Relaxed structures: Y2C3N6

In Y2C3N6, a fraction x of the C atoms was replaced by Si. Every composition used one cell of 11 atoms with 3 of these sites, and the atoms and the lattice relaxed.

Y2C3N6 (C2/m), relaxed in vdW-DF-C09 (SIESTA):
{"group": "C2/m", "cell": {"a": 14.093, "b": 3.728, "c": 5.245, "beta": 95.34}, "sites": [["C", "2a", 0, 0, 0], ["C", "4i", 0.1715, 0.5, 0.0953], ["N", "4i", 0.0129, 0, 0.2394], ["N", "4i", 0.1568, 0.5, 0.8594], ["N", "4i", 0.1905, 0.5, 0.3366], ["Y", "4i", 0.1343, 0, 0.5709]]}

Y2SiC2N6 (C2/m), unstable to distortion according to a learned potential, relaxed in PBEsol (our DFT code):
{"group": "C2/m", "cell": {"a": 13.979, "b": 3.659, "c": 5.585, "beta": 92.99}, "sites": [["C", "4i", 0.1697, 0.5, 0.1168], ["N", "4i", 0.0197, 0, 0.2821], ["N", "4i", 0.1442, 0.5, 0.9033], ["N", "4i", 0.1931, 0.5, 0.3349], ["Si", "2a", 0, 0, 0], ["Y", "4i", 0.1309, 0, 0.5755]]}

Y2SiC2N6 (C2/m), unstable to distortion according to a learned potential, relaxed in vdW-DF-C09 (SIESTA):
{"group": "C2/m", "cell": {"a": 14.032, "b": 3.624, "c": 5.609, "beta": 93.0}, "sites": [["C", "4i", 0.171, 0.5, 0.1141], ["N", "4i", 0.0194, 0, 0.2834], ["N", "4i", 0.1458, 0.5, 0.897], ["N", "4i", 0.194, 0.5, 0.3359], ["Si", "2a", 0, 0, 0], ["Y", "4i", 0.1312, 0, 0.5749]]}

Y2Si2CN6 (Immm), unstable to distortion according to a learned potential, relaxed in PBEsol (our DFT code):
{"group": "Immm", "cell": {"a": 3.299, "b": 5.847, "c": 18.136}, "sites": [["C", "2a", 0, 0, 0], ["N", "4i", 0, 0, 0.0681], ["N", "8l", 0, 0.2585, 0.322], ["Si", "4j", 0, 0.5, 0.3678], ["Y", "4j", 0, 0.5, 0.209]]}

Y2Si2CN6 (Immm), unstable to distortion according to a learned potential, relaxed in vdW-DF-C09 (SIESTA):
{"group": "Immm", "cell": {"a": 3.314, "b": 5.86, "c": 18.236}, "sites": [["C", "2a", 0, 0, 0], ["N", "4i", 0, 0, 0.0691], ["N", "8l", 0, 0.2574, 0.3213], ["Si", "4j", 0, 0.5, 0.3675], ["Y", "4j", 0, 0.5, 0.2086]]}

Y2Si3N6 (C2/m), unstable to distortion according to a learned potential, relaxed in PBEsol (our DFT code):
{"group": "C2/m", "cell": {"a": 13.942, "b": 3.109, "c": 6.341, "beta": 98.16}, "sites": [["N", "4i", 0.0196, 0, 0.7272], ["N", "4i", 0.0976, 0.5, 0.0372], ["N", "4i", 0.1739, 0.5, 0.5912], ["Si", "2a", 0, 0, 0], ["Si", "4i", 0.0871, 0.5, 0.7512], ["Y", "4i", 0.1622, 0, 0.3292]]}

Y2Si3N6 (C2/m), unstable to distortion according to a learned potential, relaxed in vdW-DF-C09 (SIESTA):
{"group": "C2/m", "cell": {"a": 13.953, "b": 3.117, "c": 6.368, "beta": 98.13}, "sites": [["N", "4i", 0.0164, 0, 0.7235], ["N", "4i", 0.0988, 0.5, 0.0332], ["N", "4i", 0.1725, 0.5, 0.5835], ["Si", "2a", 0, 0, 0], ["Si", "4i", 0.0854, 0.5, 0.7441], ["Y", "4i", 0.1643, 0, 0.3228]]}
